Relaxed structures from a DFT study of B on Hf's site in HfZrO4 (P-1)

They can include metastable forms and reference structures, such as a clean host or a free molecule. Learned potentials proposed many of the starting structures, and made any amorphous part.

A periodic cell (1 B, 23 Hf, 96 O and 24 Zr atoms, charge +1), relaxed in r2SCAN:
144
Lattice="4.2063 -10.4216 -5.2528 -4.2767 -10.3946 5.2606 -6.9153 -0.0147 -10.4522" pbc="T T T"
Zr -3.573 -10.595 -14.19
O -2.71 -9.294 -12.758
O -4.404 -11.39 -12.296
O -4.143 -6.141 -12.344
Zr -0.997 -10.146 -11.976
Hf -3.169 -12.791 -11.563
Hf -3.116 -7.698 -11.553
O -4.855 -13.908 -11.223
O -4.867 -8.698 -11.23
O -1.604 -11.68 -10.583
O -6.672 -6.514 -10.573
O -6.688 -1.385 -10.561
O -6.708 -11.697 -10.536
O -2.017 -9.12 -10.283
O -4.036 -17.464 -9.653
O -3.91 -12.147 -9.651
O -3.89 -6.944 -9.67
Hf -5.597 -13.262 -9.362
Hf -5.586 -8.038 -9.361
Hf -0.462 -8.017 -9.352
Hf -5.606 -2.83 -9.353
Zr -7.813 -15.894 -9
Zr -2.697 -5.439 -8.956
Zr -2.714 -15.825 -8.946
Zr -7.747 -10.682 -8.889
Zr -2.701 -10.65 -8.922
Zr -7.837 -5.41 -8.924
B -4.892 -18.12 -8.747
O -4.434 -14.772 -8.654
O 0.7 -9.525 -8.652
O -4.42 -9.544 -8.631
O -4.407 -4.313 -8.643
O -5.872 -17.362 -8.042
O -1.124 -11.79 -7.956
O -1.122 -6.548 -7.963
O -6.213 -1.357 -7.962
O -6.266 -11.805 -7.931
O -6.249 -6.575 -7.936
O -6.716 -14.335 -7.706
O -1.646 -14.287 -7.742
O -6.696 -9.06 -7.693
O -1.602 -9.058 -7.696
O -6.722 -3.845 -7.716
O 1.709 -11.318 -7.073
O -3.421 -16.503 -7.048
O -8.589 -11.286 -6.999
O -3.439 -11.313 -7.018
O -9.229 -8.615 -6.953
O -3.441 -6.102 -7.036
O -8.513 -6.028 -6.965
Zr -5.145 -15.405 -6.714
Zr -5.131 -10.185 -6.711
Zr -0.016 -10.186 -6.733
Zr -5.136 -4.962 -6.74
Hf -7.347 -7.56 -6.368
Hf -2.299 -18.02 -6.306
Hf -7.4 -12.805 -6.284
Hf -2.254 -12.809 -6.303
Hf -2.246 -7.587 -6.308
O -3.994 -19.092 -5.971
O -9.074 -13.919 -5.986
O -3.979 -13.903 -6.007
O -3.973 -8.68 -5.993
O 1.164 -8.683 -6.042
O -3.949 -3.455 -6.034
O -5.846 -16.881 -5.344
O -0.704 -16.908 -5.35
O -5.853 -11.663 -5.309
O -0.699 -11.693 -5.336
O -5.879 -6.475 -5.329
O -0.692 -6.48 -5.34
O -6.309 -14.305 -5.077
O -1.174 -14.337 -5.116
O -6.351 -9.094 -5.105
O -1.164 -9.125 -5.095
O -6.256 -3.919 -5.094
O -1.136 -3.908 -5.109
O 2.102 -12.141 -4.462
O 2.124 -6.96 -4.451
O -3.021 -1.696 -4.472
O -3.037 -17.317 -4.427
O -3.042 -12.117 -4.433
O -8.21 -12.044 -4.428
O -3.027 -6.906 -4.434
Hf -4.752 -13.202 -4.111
Hf 0.4 -13.211 -4.133
Hf -4.721 -8.006 -4.119
Hf 0.418 -8.031 -4.144
Hf -4.704 -2.806 -4.133
Zr -1.862 -15.811 -3.677
Zr -6.988 -10.574 -3.691
Zr -1.826 -10.623 -3.698
Zr -1.794 -5.428 -3.704
O -3.57 -14.695 -3.392
O 1.573 -14.716 -3.433
O -3.536 -9.472 -3.369
O 1.573 -9.533 -3.43
O -3.508 -4.29 -3.403
O -8.784 -9.069 -3.323
O -0.271 -16.941 -2.749
O -0.259 -11.753 -2.718
O -5.422 -11.708 -2.734
O -0.194 -6.556 -2.726
O -5.34 -6.546 -2.729
O -5.874 -14.219 -2.464
O -0.747 -14.23 -2.481
O -0.733 -9.05 -2.468
O -5.867 -9.034 -2.488
O -0.644 -3.862 -2.492
O -2.585 -16.501 -1.792
O -2.583 -11.311 -1.815
O -7.743 -11.23 -1.85
O -2.546 -6.135 -1.81
Zr -4.282 -15.377 -1.488
Zr 0.833 -15.368 -1.506
Zr -4.269 -10.175 -1.49
Zr 0.871 -10.194 -1.522
Zr -4.256 -4.986 -1.513
Zr 0.951 -5.013 -1.547
Hf -1.333 -18.023 -1.052
Hf -1.367 -12.767 -1.07
Hf -6.535 -12.748 -1.086
Hf -1.335 -7.596 -1.051
Hf -1.374 -2.429 -1.067
O -3.069 -13.865 -0.754
O -3.058 -3.495 -0.78
O -2.993 -8.786 -0.616
O 0.065 -16.765 -0.196
O -4.958 -11.671 -0.106
O -0.37 -19.654 -0.028
O -0.286 -14.261 0.144
O -5.404 -9.099 0.112
O -0.226 -3.953 0.111
O -0.266 -9.135 0.162
O -2.184 -12 0.818
O -2.131 -6.87 0.803
Hf -3.829 -13.232 1.103
Hf -3.886 -7.913 1.091
Zr -6.091 -10.605 1.524
O -2.615 -14.735 1.794
O -2.401 -9.184 2.138
O -4.477 -11.741 2.51
O -4.924 -9.055 2.653
Zr -3.544 -10.312 3.769

A periodic cell (1 B, 23 Hf, 96 O and 24 Zr atoms, charge +3), relaxed in r2SCAN:
144
Lattice="4.2063 -10.4216 -5.2528 -4.2767 -10.3946 5.2606 -6.9153 -0.0147 -10.4522" pbc="T T T"
Zr -3.582 -10.674 -14.099
O -2.491 -9.213 -12.832
O -4.354 -11.366 -12.285
O -4.218 -6.112 -12.31
Zr -1.012 -10.25 -11.858
Hf -3.148 -7.685 -11.57
Hf -3.161 -12.841 -11.537
O -4.847 -13.928 -11.237
O -4.844 -8.715 -11.231
O -6.724 -11.698 -10.572
O -6.68 -6.486 -10.574
O -6.711 -1.271 -10.565
O -6.524 -16.854 -10.517
O -1.617 -11.697 -10.539
O -7.012 -19.486 -10.352
O -2.053 -9.143 -10.275
O -5.681 -19.136 -9.868
O -4.193 -17.202 -9.732
O -3.933 -12.134 -9.663
O -3.898 -6.954 -9.675
B -5.565 -17.202 -9.485
Hf -5.636 -13.216 -9.367
Hf -5.612 -8.018 -9.359
Hf -0.49 -8.011 -9.39
Hf -5.579 -2.811 -9.377
Zr -7.834 -10.635 -8.955
Zr -2.712 -5.439 -8.981
Zr -7.893 -15.785 -8.936
Zr -2.72 -15.79 -8.906
Zr -2.74 -10.644 -8.891
Zr -7.813 -5.432 -8.947
O 0.677 -9.515 -8.684
O -4.429 -14.687 -8.632
O -4.469 -9.526 -8.623
O -4.407 -4.291 -8.649
O -6.115 -16.945 -8.211
O -1.132 -6.556 -8.004
O -6.271 -11.75 -7.949
O -1.135 -11.779 -7.95
O -6.24 -6.558 -7.929
O -6.187 -1.375 -7.925
O -6.756 -14.255 -7.727
O -1.634 -14.28 -7.742
O -1.611 -9.057 -7.698
O -6.806 -9.034 -7.674
O -6.732 -3.862 -7.716
O -3.455 -16.503 -7.053
O -8.61 -11.355 -7.091
O 1.688 -11.318 -7.092
O -8.603 -6.173 -7.081
O -3.455 -11.289 -7.003
O -3.432 -6.082 -7.042
Zr -0.023 -10.189 -6.756
Zr -5.167 -15.38 -6.743
Zr -5.171 -10.163 -6.735
Zr -5.136 -4.967 -6.748
Hf -2.302 -18.017 -6.32
Hf -7.389 -12.794 -6.312
Hf -2.253 -12.8 -6.313
Hf -2.255 -7.586 -6.321
Hf -7.374 -7.55 -6.302
O -4.031 -19.103 -6.083
O -9.077 -13.891 -5.985
O -3.963 -13.905 -6.019
O 1.262 -8.715 -6.034
O -3.992 -8.649 -6.016
O -3.964 -3.436 -6.046
O -9.049 -8.928 -5.787
O -5.869 -16.911 -5.409
O -0.665 -6.483 -5.364
O -0.713 -16.894 -5.349
O -5.797 -11.7 -5.332
O -0.692 -11.681 -5.35
O -5.928 -6.485 -5.3
O -6.303 -14.325 -5.109
O -1.171 -14.332 -5.133
O -6.33 -9.118 -5.059
O -1.108 -9.11 -5.114
O -6.255 -3.913 -5.093
O -1.164 -3.903 -5.146
O -3.05 -17.344 -4.45
O 2.104 -12.123 -4.451
O -8.193 -11.996 -4.461
O -3.038 -1.668 -4.504
O -3.007 -12.149 -4.423
O -3.012 -6.915 -4.435
Hf 0.389 -13.2 -4.157
Hf 0.451 -8.015 -4.154
Hf -4.698 -13.263 -4.142
Hf -4.706 -8.005 -4.116
Hf -4.693 -2.814 -4.118
Zr -1.836 -15.831 -3.734
Zr -6.783 -10.7 -3.721
Zr -1.82 -10.618 -3.719
Zr -1.789 -5.418 -3.718
O -3.562 -14.752 -3.424
O 1.603 -14.692 -3.44
O -3.559 -9.515 -3.418
O 1.666 -9.477 -3.414
O -3.512 -4.298 -3.421
O -0.256 -16.958 -2.715
O -5.351 -11.769 -2.738
O -0.24 -11.743 -2.738
O -5.355 -6.558 -2.715
O -0.177 -6.55 -2.748
O -0.764 -19.473 -2.474
O -5.873 -14.237 -2.491
O -0.737 -14.242 -2.529
O -5.884 -9.067 -2.484
O -0.693 -9.045 -2.511
O -0.689 -3.849 -2.503
O -7.733 -11.202 -1.921
O -2.567 -16.497 -1.814
O -2.551 -11.277 -1.813
O -2.517 -6.088 -1.823
Zr 0.862 -15.331 -1.589
Zr -4.313 -15.378 -1.514
Zr -4.247 -10.159 -1.485
Zr 0.852 -10.185 -1.526
Zr -4.243 -4.989 -1.507
Zr 0.899 -4.973 -1.527
Hf -1.396 -17.951 -1.112
Hf -6.54 -12.765 -1.093
Hf -1.385 -12.783 -1.1
Hf -1.339 -7.577 -1.098
Hf -1.37 -2.4 -1.075
O -3.092 -13.885 -0.799
O -3.048 -8.674 -0.774
O -3.055 -3.474 -0.784
O -4.969 -11.667 -0.123
O -0.292 -14.318 0.087
O -5.385 -9.097 0.142
O -0.257 -9.113 0.116
O -0.221 -3.91 0.106
O -2.082 -17.308 0.755
O -2.165 -12.088 0.768
O -2.118 -6.89 0.767
Hf -3.86 -13.212 1.064
Hf -3.816 -7.981 1.1
Zr -6.106 -10.593 1.515
O -2.667 -14.69 1.822
O -2.616 -9.449 1.867
O -4.498 -11.757 2.484
Zr -3.436 -10.333 3.596

A periodic cell (1 B, 23 Hf, 96 O and 24 Zr atoms, charge +2, atomic moments summing to 0.9 μB), relaxed in r2SCAN:
144
Lattice="4.2063 -10.4216 -5.2528 -4.2767 -10.3946 5.2606 -6.9153 -0.0147 -10.4522" pbc="T T T"
Zr -3.567 -10.623 -14.154
O -2.512 -9.23 -12.812
O -4.362 -11.363 -12.278
O -4.21 -6.129 -12.303
Zr -1.018 -10.261 -11.852
Hf -3.138 -7.695 -11.565
Hf -3.179 -12.827 -11.544
O -4.849 -13.938 -11.221
O -4.845 -8.723 -11.219
O -6.732 -11.713 -10.553
O -6.675 -6.503 -10.568
O -6.672 -1.331 -10.55
O -6.539 -16.932 -10.52
O -1.621 -11.708 -10.532
O -2.052 -9.153 -10.264
O -4.159 -17.116 -9.756
O -5.424 -19.009 -9.678
O -3.941 -12.132 -9.657
O -3.893 -6.963 -9.664
B -5.546 -17.404 -9.492
Hf -5.643 -13.221 -9.353
Hf -0.486 -8.023 -9.38
Hf -5.588 -2.817 -9.36
Hf -5.609 -8.03 -9.35
Zr -2.708 -5.447 -8.966
Zr -7.864 -15.841 -8.938
Zr -2.726 -15.785 -8.902
Zr -2.74 -10.654 -8.882
Zr -7.861 -10.63 -8.903
Zr -7.816 -5.437 -8.945
O 0.67 -9.54 -8.69
O -4.417 -14.659 -8.6
O -4.46 -9.534 -8.608
O -4.403 -4.305 -8.639
O -6.107 -17.004 -8.202
O -1.127 -6.566 -7.991
O -6.286 -11.756 -7.93
O -1.138 -11.788 -7.943
O -6.234 -6.554 -7.929
O -6.188 -1.365 -7.926
O -6.759 -14.27 -7.716
O -1.626 -14.278 -7.718
O -1.619 -9.063 -7.692
O -6.779 -9.032 -7.656
O -6.732 -3.856 -7.707
O -3.459 -16.51 -7.051
O 1.688 -11.317 -7.076
O -8.597 -6.18 -7.086
O -8.611 -11.314 -7.018
O -3.454 -11.305 -6.991
O -3.431 -6.089 -7.027
Zr -0.033 -10.195 -6.751
Zr -5.172 -15.388 -6.74
Zr -5.167 -10.174 -6.72
Zr -5.135 -4.966 -6.742
Hf -2.305 -18.018 -6.312
Hf -7.403 -12.794 -6.299
Hf -2.252 -12.811 -6.292
Hf -2.253 -7.593 -6.311
Hf -7.355 -7.537 -6.297
O -4.037 -19.103 -6.082
O 1.172 -8.675 -6.059
O -9.075 -13.902 -5.974
O -3.957 -13.92 -5.994
O -3.992 -8.659 -6.003
O -3.96 -3.441 -6.035
O -9.039 -8.838 -5.689
O -5.866 -16.918 -5.396
O -0.683 -6.482 -5.351
O -0.713 -16.903 -5.335
O -5.796 -11.707 -5.318
O -0.692 -11.688 -5.338
O -5.899 -6.487 -5.298
O -6.302 -14.334 -5.094
O -1.162 -14.341 -5.109
O -1.143 -9.124 -5.096
O -6.252 -3.914 -5.084
O -1.161 -3.906 -5.123
O -6.329 -9.122 -5.049
O -3.03 -1.69 -4.482
O -3.049 -17.355 -4.437
O -3.012 -12.156 -4.406
O 2.114 -12.125 -4.447
O -8.181 -12.021 -4.431
O -3.012 -6.926 -4.42
Hf -4.702 -13.274 -4.126
Hf 0.403 -13.211 -4.141
Hf -4.708 -8.009 -4.105
Hf 0.431 -8.025 -4.147
Hf -4.694 -2.82 -4.107
Zr -1.832 -15.849 -3.698
Zr -6.788 -10.705 -3.708
Zr -1.819 -10.631 -3.701
Zr -1.792 -5.425 -3.706
O -3.556 -14.756 -3.406
O 1.6 -14.705 -3.421
O -3.562 -9.524 -3.402
O 1.618 -9.495 -3.407
O -3.517 -4.31 -3.41
O -0.249 -16.973 -2.698
O -5.35 -11.775 -2.719
O -0.244 -11.76 -2.725
O -5.357 -6.562 -2.706
O -0.187 -6.559 -2.736
O -0.784 -19.468 -2.541
O -0.73 -14.253 -2.499
O -5.871 -14.244 -2.474
O -5.885 -9.068 -2.479
O -0.713 -9.057 -2.489
O -0.679 -3.85 -2.493
O -7.726 -11.205 -1.9
O -2.562 -16.495 -1.791
O -2.552 -11.289 -1.792
O -2.523 -6.101 -1.809
Zr 0.862 -15.366 -1.554
Zr -4.292 -15.388 -1.495
Zr -4.249 -10.168 -1.474
Zr 0.86 -10.201 -1.514
Zr -4.243 -4.994 -1.489
Zr 0.914 -4.985 -1.524
Hf -1.384 -18.02 -1.078
Hf -6.533 -12.774 -1.075
Hf -1.381 -12.791 -1.079
Hf -1.337 -7.589 -1.081
Hf -1.358 -2.398 -1.063
O -3.091 -13.879 -0.773
O -3.047 -3.482 -0.774
O -3.038 -8.702 -0.743
O -4.961 -11.673 -0.099
O -0.451 -19.631 -0.02
O -0.284 -14.348 0.106
O -5.392 -9.11 0.129
O -0.26 -9.125 0.143
O -0.222 -3.93 0.112
O -2.111 -17.321 0.771
O -2.165 -12.088 0.807
O -2.12 -6.892 0.774
Hf -3.851 -13.22 1.101
Hf -3.821 -7.993 1.113
Zr -6.093 -10.602 1.53
O -2.651 -14.709 1.831
O -2.6 -9.402 1.961
O -4.482 -11.738 2.522
Zr -3.479 -10.26 3.703

A periodic cell (1 B, 11 Hf, 48 O and 12 Zr atoms, charge +2, atomic moments summing to 0.9 μB), relaxed in r2SCAN:
72
Lattice="-6.0065 5.1987 -5.2178 -6.0416 -5.2094 -5.2139 -3.3502 0.0228 10.493" pbc="T T T"
O -8.525 -0.869 -7.011
Zr -10.166 0.176 -6.728
Hf -7.349 2.811 -6.34
Hf -7.295 -2.397 -6.222
O -9.072 1.739 -6.019
O -10.935 -1.24 -5.305
O -6.483 -4.047 -5.219
O -11.428 1.298 -5.114
O -6.287 1.374 -5.101
O -8.146 3.501 -4.45
O -8.165 -1.689 -4.408
Hf -9.849 2.414 -4.157
Hf -9.858 -2.758 -4.081
Zr -7 -0.141 -3.8
Zr -12.086 -0.201 -3.625
O -5.12 -2.531 -3.4
O -8.68 0.894 -3.441
O -10.47 -1.316 -2.673
O -5.333 3.958 -2.737
O -5.703 -3.441 -2.557
O -10.926 1.375 -2.455
O -5.793 1.378 -2.479
O -7.421 -0.868 -1.868
O -2.547 -0.859 -1.788
O -7.63 4.37 -1.801
O -12.786 -0.855 -1.718
Zr -9.336 0.233 -1.484
Zr -14.556 0.244 -1.394
Zr -4.174 0.354 -1.445
Hf -6.463 2.875 -1.066
Hf -6.625 -2.36 -0.791
O -8.148 1.74 -0.782
O -3.08 1.827 -0.797
O -8.209 -3.53 -0.659
O -4.948 -1.24 -0.186
O -9.984 -1.296 -0.078
O -10.453 1.239 0.129
O -5.375 1.338 0.172
O -7.253 3.547 0.815
O -12.317 -1.748 0.902
O -7.304 -1.663 0.927
Hf -8.932 2.405 1.122
Hf -9.036 -2.853 1.202
Zr -0.966 -0.232 1.43
Zr -11.075 -0.245 1.558
Zr -6.036 -0.132 1.576
O -12.823 0.933 1.819
O -2.62 0.955 1.849
O -7.745 0.934 1.862
O -7.713 -4.178 2.009
O -4.462 -1.323 2.474
O -9.573 3.879 2.539
O -9.57 -1.366 2.575
O -10.135 -3.859 2.742
O -10.062 1.364 2.765
O -4.946 1.386 2.776
O -6.741 -0.866 3.537
Zr -3.379 0.216 3.727
Zr -8.477 0.263 3.795
Hf -5.571 -2.387 4.142
Hf -5.581 2.841 4.195
O -7.287 1.773 4.495
O -7.278 -3.5 4.797
O -4.074 -1.295 5.116
O -9.261 -1.102 5.152
O -9.116 3.912 5.156
O -4.507 1.259 5.381
B -7.085 -3.157 6.198
O -6.243 -2.006 6.202
Hf -8.04 2.442 6.363
Zr -5.186 -0.229 6.791
O -6.955 0.786 7.033

A periodic cell (12 Hf, 48 O and 12 Zr atoms), relaxed in HSE06:
72
Lattice="-6.0065 5.1987 -5.2178 -6.0416 -5.2094 -5.2139 -3.3502 0.0228 10.493" pbc="T T T"
O -8.542 -0.883 -7.017
Zr -10.258 0.216 -6.725
Hf -7.366 -2.394 -6.3
Hf -7.348 2.81 -6.302
O -9.074 1.729 -6.01
O -10.927 -1.272 -5.314
O -6.272 -3.939 -5.096
O -11.387 1.27 -5.077
O -6.254 1.266 -5.098
O -8.107 -1.736 -4.402
O -8.089 3.468 -4.404
Hf -9.833 -2.816 -4.109
Hf -9.815 2.388 -4.111
Zr -12.055 -0.218 -3.666
Zr -6.923 -0.222 -3.686
O -8.639 0.876 -3.395
O -10.478 -1.345 -2.696
O -5.345 -1.349 -2.717
O -5.327 3.855 -2.719
O -5.829 -3.856 -2.477
O -5.812 1.348 -2.479
O -10.945 1.352 -2.458
O -12.784 -0.869 -1.76
O -7.651 -0.873 -1.78
O -2.518 -0.877 -1.801
O -7.633 4.331 -1.782
Zr -14.5 0.229 -1.468
Zr -9.367 0.225 -1.489
Zr -4.234 0.221 -1.509
Hf -6.474 -2.385 -1.064
Hf -6.457 2.819 -1.066
O -8.2 -3.465 -0.771
O -8.183 1.739 -0.773
O -3.05 1.735 -0.794
O -10.035 -1.263 -0.078
O -4.903 -1.267 -0.098
O -5.363 1.275 0.139
O -10.496 1.279 0.159
O -7.215 -1.727 0.835
O -7.198 3.477 0.833
O -12.348 -1.723 0.855
Hf -8.942 -2.807 1.127
Hf -8.924 2.397 1.125
Zr -0.899 -0.217 1.53
Zr -11.164 -0.209 1.571
Zr -6.031 -0.213 1.55
O -7.765 -4.319 1.844
O -7.747 0.886 1.842
O -2.615 0.882 1.821
O -12.88 0.89 1.862
O -9.587 -1.335 2.54
O -4.454 -1.34 2.52
O -9.569 3.869 2.538
O -10.071 -3.843 2.78
O -10.053 1.361 2.778
O -4.92 1.357 2.757
O -6.76 -0.864 3.456
Zr -8.476 0.234 3.748
Zr -3.343 0.23 3.727
Hf -5.583 -2.376 4.172
Hf -5.565 2.828 4.17
O -7.309 -3.456 4.465
O -7.292 1.748 4.463
O -4.011 -1.257 5.138
O -9.144 -1.253 5.159
O -9.127 3.951 5.157
O -4.472 1.284 5.375
O -6.324 -1.717 6.071
Hf -8.05 -2.797 6.364
Hf -8.033 2.407 6.362
Zr -5.14 -0.203 6.786
O -6.856 0.895 7.078

A periodic cell (1 B, 11 Hf, 48 O and 12 Zr atoms, charge +3), relaxed in HSE06:
72
Lattice="-6.0065 5.1987 -5.2178 -6.0416 -5.2094 -5.2139 -3.3502 0.0228 10.493" pbc="T T T"
O -8.582 -0.839 -7.157
Zr -10.343 0.131 -6.549
Hf -7.4 -2.337 -6.331
Hf -7.396 2.766 -6.262
O -9.086 1.662 -6.027
O -10.933 -1.328 -5.239
O -6.068 -3.862 -5.095
O -6.227 1.281 -5.095
O -11.364 1.229 -4.972
O -8.098 -1.648 -4.517
O -8.127 3.485 -4.421
Hf -9.777 -2.852 -4.069
Hf -9.815 2.386 -4.086
Zr -6.939 -0.179 -3.679
Zr -12.036 -0.269 -3.611
Zr -6.871 4.93 -3.574
O -8.633 0.894 -3.345
O -5.178 -1.339 -2.975
O -10.444 -1.37 -2.655
O -5.293 3.805 -2.65
O -5.795 1.295 -2.454
O -10.946 1.323 -2.362
O -5.801 -4.056 -2.307
O -7.583 -0.972 -1.854
O -12.819 -1 -1.801
O -2.523 -0.92 -1.841
O -7.695 4.185 -1.823
Zr -14.548 0.032 -1.541
Zr -9.332 0.187 -1.479
Zr -4.194 0.213 -1.484
Hf -6.463 -2.496 -1.075
Hf -6.461 2.754 -1.025
O -8.132 -3.606 -0.676
O -8.152 1.64 -0.706
O -2.942 1.677 -0.737
O -4.912 -1.318 -0.171
O -9.96 -1.307 -0.046
O -10.525 1.249 0.21
O -5.289 1.256 0.166
O -7.213 -1.733 0.785
O -12.369 -1.588 0.813
O -7.261 3.53 0.795
Hf -8.921 2.368 1.131
Hf -8.867 -2.873 1.158
Zr -10.973 -0.31 1.538
Zr -6.028 -0.26 1.518
O -7.691 0.923 1.883
O -2.502 0.937 1.909
O -7.667 -4.262 2.007
O -4.474 -1.36 2.524
O -9.579 3.837 2.54
O -9.553 -1.377 2.573
O -10.068 -3.9 2.823
O -10.049 1.324 2.775
O -4.869 1.319 2.782
O -6.813 -0.983 3.382
Zr -3.34 0.19 3.747
Zr -8.403 0.296 3.737
Hf -5.599 -2.378 4.182
Hf -5.512 2.796 4.196
O -7.206 1.689 4.539
O -7.287 -3.728 4.754
O -4.147 -1.308 5.175
O -8.951 -1.211 5.223
O -9.155 3.952 5.21
O -4.429 1.271 5.41
O -8.126 -3.476 5.864
O -6.629 -1.543 5.993
B -7.993 -1.576 6.244
Hf -8.01 2.42 6.384
Zr -5.164 -0.168 6.815
O -6.789 0.994 7.157

A periodic cell (1 B, 11 Hf, 48 O and 12 Zr atoms, charge +2, net moment 1 μB), relaxed in HSE06:
72
Lattice="-6.0065 5.1987 -5.2178 -6.0416 -5.2094 -5.2139 -3.3502 0.0228 10.493" pbc="T T T"
O -8.587 -0.818 -7.154
Zr -10.334 0.116 -6.548
Hf -7.37 -2.425 -6.292
Hf -7.384 2.773 -6.267
O -9.085 1.672 -6.025
O -6.418 -4.027 -5.224
O -10.96 -1.319 -5.242
O -6.222 1.233 -5.096
O -11.355 1.237 -4.954
O -8.123 -1.659 -4.512
O -8.104 3.488 -4.427
Hf -9.816 -2.847 -4.082
Hf -9.786 2.379 -4.083
Zr -6.908 -0.236 -3.696
Zr -12.068 -0.245 -3.579
O -8.607 0.88 -3.347
O -5.17 -1.403 -2.983
O -10.465 -1.359 -2.658
O -5.295 3.813 -2.666
O -5.803 1.292 -2.463
O -10.911 1.333 -2.355
O -5.804 -4.066 -2.297
O -7.572 -0.983 -1.855
O -12.827 -0.945 -1.753
O -2.517 -0.914 -1.843
O -7.696 4.204 -1.831
Zr -14.601 0.115 -1.461
Zr -9.315 0.185 -1.48
Zr -4.206 0.211 -1.503
Hf -6.436 -2.499 -1.077
Hf -6.478 2.777 -1.047
O -3.036 1.724 -0.776
O -8.107 -3.617 -0.664
O -8.16 1.652 -0.701
O -4.901 -1.315 -0.17
O -9.959 -1.303 -0.049
O -10.526 1.256 0.232
O -5.329 1.252 0.159
O -7.215 -1.72 0.771
O -12.358 -1.609 0.828
O -7.264 3.541 0.812
Hf -8.871 -2.867 1.143
Hf -8.92 2.375 1.155
Zr -6.029 -0.257 1.513
Zr -10.975 -0.318 1.565
Zr -0.842 -0.209 1.575
O -7.706 0.911 1.889
O -2.536 0.944 1.895
O -7.656 -4.201 2.077
O -4.462 -1.353 2.514
O -9.552 -1.38 2.582
O -9.567 3.865 2.557
O -10.08 -3.88 2.744
O -10.042 1.331 2.79
O -4.89 1.331 2.77
O -6.802 -0.988 3.371
Zr -3.326 0.203 3.724
Zr -8.404 0.261 3.756
Hf -5.562 -2.36 4.18
Hf -5.534 2.813 4.193
O -7.211 1.684 4.53
O -7.265 -3.635 4.814
O -8.958 -1.296 5.205
O -4.111 -1.302 5.171
O -9.115 3.895 5.202
O -4.426 1.273 5.376
O -7.87 -3.364 6.027
O -6.59 -1.476 5.958
B -7.966 -1.767 6.222
Hf -8.018 2.411 6.386
Zr -5.158 -0.161 6.799
O -6.791 0.987 7.149

A periodic cell (1 B, 11 Hf, 48 O and 12 Zr atoms, charge +1), relaxed in HSE06:
72
Lattice="-6.0065 5.1987 -5.2178 -6.0416 -5.2094 -5.2139 -3.3502 0.0228 10.493" pbc="T T T"
O -8.654 -0.842 -7.135
Zr -10.339 0.246 -6.699
Hf -7.355 -2.395 -6.326
Hf -7.391 2.784 -6.274
O -9.071 1.693 -5.953
O -6.397 -4.039 -5.287
O -10.974 -1.279 -5.323
O -6.262 1.3 -5.089
O -11.352 1.267 -4.98
O -8.18 -1.708 -4.504
O -8.127 3.541 -4.448
Hf -9.852 -2.842 -4.15
Hf -9.757 2.381 -4.083
Zr -6.873 -0.317 -3.793
Zr -11.991 -0.263 -3.649
O -8.552 0.846 -3.399
O -4.958 -1.737 -2.841
O -10.488 -1.343 -2.729
O -5.357 3.819 -2.727
O -5.789 1.242 -2.488
O -10.84 1.335 -2.426
O -6.039 -4.102 -2.249
O -7.532 -1.011 -1.911
O -2.486 -0.892 -1.873
O -7.767 4.193 -1.86
O -12.836 -0.84 -1.797
Zr -9.276 0.196 -1.526
Zr -4.215 0.19 -1.511
Zr -14.699 0.113 -1.447
Hf -6.478 2.819 -1.108
Hf -6.456 -2.497 -1.035
O -3.076 1.696 -0.823
O -8.163 1.669 -0.737
O -8.139 -3.639 -0.559
O -10.044 -1.253 -0.127
O -4.925 -1.287 -0.129
O -10.557 1.311 0.14
O -5.386 1.272 0.128
O -12.412 -1.6 0.802
O -7.297 -1.639 0.771
O -7.28 3.606 0.784
Hf -9.046 -2.694 1.079
Hf -8.948 2.398 1.108
Zr -6.068 -0.196 1.52
Zr -0.866 -0.141 1.511
Zr -11.235 -0.132 1.563
O -7.753 0.945 1.843
O -2.598 0.948 1.871
O -13.006 1.358 1.936
O -7.528 -3.947 2.159
O -9.68 -1.261 2.468
O -4.506 -1.35 2.511
O -9.556 3.916 2.494
O -10.072 -3.851 2.631
O -4.931 1.368 2.732
O -10.085 1.404 2.756
O -7.447 -3.406 3.507
O -6.761 -0.813 3.467
Zr -3.347 0.232 3.704
Zr -8.502 0.262 3.743
Hf -5.568 -2.357 4.089
Hf -5.619 2.843 4.141
O -7.308 1.768 4.469
O -9.294 -1.141 5.019
O -4.117 -1.241 5.124
O -9.134 3.897 5.164
O -4.525 1.33 5.324
O -6.47 -1.823 6.049
Hf -8.053 2.4 6.368
Zr -5.173 -0.169 6.73
B -7.316 -2.477 6.964
O -6.853 0.884 7.045
